Relaxed structures: Pnma Sb2S3(101) on Cc Cu2GeS3(010)

2 cells of Sb2S3(101) on 3 of Cu2GeS3(010), with [010] along [101]; the film is strained by −2.3% and −3.1% in the plane and +2.4% along its normal. The learned potential PET-MAD placed the film on the substrate, for up to three pairs of terminations. DFT then relaxed up to 6 Å on each side of the interface, with the rest of the substrate held and the rest of the film rigid, and the same atoms of each slab alone.

The strained slab of Pnma Sb2S3(101) alone (72 S and 48 Sb atoms), relaxed in r2SCAN+rVV10:
120
Lattice="-4.3048 6.0674 0 -14.8969 -6.0674 0 0 0 40.32" pbc="T T F"
S -4.329 -0.912 7.312
S -6.481 2.121 7.312
S -3.133 2.215 8.716
S -5.285 5.249 8.716
S -13.13 -4.906 8.935
S -15.283 -1.873 8.935
Sb -5.164 0.775 8.931
Sb -7.317 3.809 8.931
Sb -12.898 -2.461 9.362
Sb -15.05 0.573 9.362
Sb -1.396 1.165 10.442
Sb -3.549 4.199 10.442
S -9.945 -2.641 10.512
S -12.097 0.392 10.512
Sb -9.371 0.047 11.036
Sb -11.523 3.081 11.036
S -3.228 -0.136 11.403
S -5.38 2.898 11.403
S -13.263 -2.716 11.819
S -15.415 0.318 11.818
S -6.938 -0.506 11.912
S -9.091 2.527 11.912
S -16.939 -3.079 12.543
S -19.091 -0.045 12.543
Sb -10.799 -3.245 12.737
Sb -12.951 -0.211 12.737
S -10.222 -0.556 13.258
S -12.375 2.477 13.258
Sb -3.918 1.648 13.406
Sb -6.071 4.682 13.406
Sb -7.319 -0.771 14.398
Sb -9.471 2.263 14.398
S -4.861 -1.306 14.592
S -7.014 1.728 14.592
Sb -15.095 -4.041 14.875
Sb -17.247 -1.007 14.875
S -2.228 0.568 15.18
S -4.38 3.602 15.18
S -12.629 -2.283 15.519
S -14.782 0.75 15.519
S -13.984 -5.533 16.601
S -16.136 -2.499 16.601
S -9.477 -2.316 16.941
S -11.63 0.718 16.941
Sb -11.511 -3.772 17.243
Sb -13.663 -0.738 17.243
S -6.848 -0.446 17.528
S -9 2.588 17.528
Sb -4.391 -0.982 17.714
Sb -6.544 2.052 17.714
Sb -9.956 -0.35 18.697
Sb -12.109 2.684 18.697
S -3.714 1.801 18.784
S -5.866 4.835 18.784
Sb -15.867 -4.597 19.25
Sb -18.019 -1.564 19.25
S -11.834 -1.714 19.553
S -13.986 1.32 19.553
S -13.418 -5.137 20.1
S -15.57 -2.104 20.1
S -4.788 -1.252 20.213
S -6.94 1.781 20.213
S -8.525 -1.639 20.769
S -10.677 1.395 20.769
Sb -4.493 1.233 21.072
Sb -6.646 4.267 21.072
S -1.748 0.907 21.537
S -3.9 3.94 21.537
Sb -10.398 -3.004 21.626
Sb -12.55 0.029 21.626
Sb -13.817 -5.411 22.599
Sb -15.969 -2.377 22.599
S -13.511 -2.912 22.793
S -15.664 0.121 22.793
Sb -6.696 -2.614 23.077
Sb -8.848 0.42 23.077
S -10.878 -1.038 23.381
S -13.031 1.995 23.381
S -4.23 -0.856 23.72
S -6.383 2.178 23.72
S -7.737 -1.072 24.803
S -9.889 1.962 24.803
S -3.231 2.145 25.143
S -5.383 5.179 25.143
Sb -5.264 0.689 25.444
Sb -7.416 3.723 25.444
S -13.345 -5.086 25.729
S -15.498 -2.052 25.729
Sb -13.041 -2.588 25.916
Sb -15.194 0.445 25.916
Sb -1.551 1.053 26.911
Sb -3.704 4.087 26.911
S -10.15 -2.813 27.037
S -12.303 0.22 27.037
Sb -9.577 -0.12 27.557
Sb -11.73 2.914 27.557
S -3.442 -0.293 27.743
S -5.594 2.741 27.743
S -13.423 -2.854 28.407
S -15.576 0.18 28.407
S -7.109 -0.652 28.45
S -9.261 2.382 28.45
S -2.252 2.833 28.904
S -4.404 5.867 28.904
Sb -10.986 -3.408 29.27
Sb -13.139 -0.374 29.27
S -10.413 -0.718 29.794
S -12.565 2.315 29.794
Sb -4.086 1.527 29.851
Sb -6.239 4.561 29.851
Sb -7.49 -0.915 30.906
Sb -9.643 2.119 30.906
Sb -15.231 -4.155 31.369
S -5.103 -1.503 31.352
Sb -17.384 -1.121 31.369
S -7.255 1.531 31.352
S -2.364 0.472 31.585
S -4.516 3.506 31.585
S -13.908 -5.498 32.989
S -16.061 -2.464 32.989
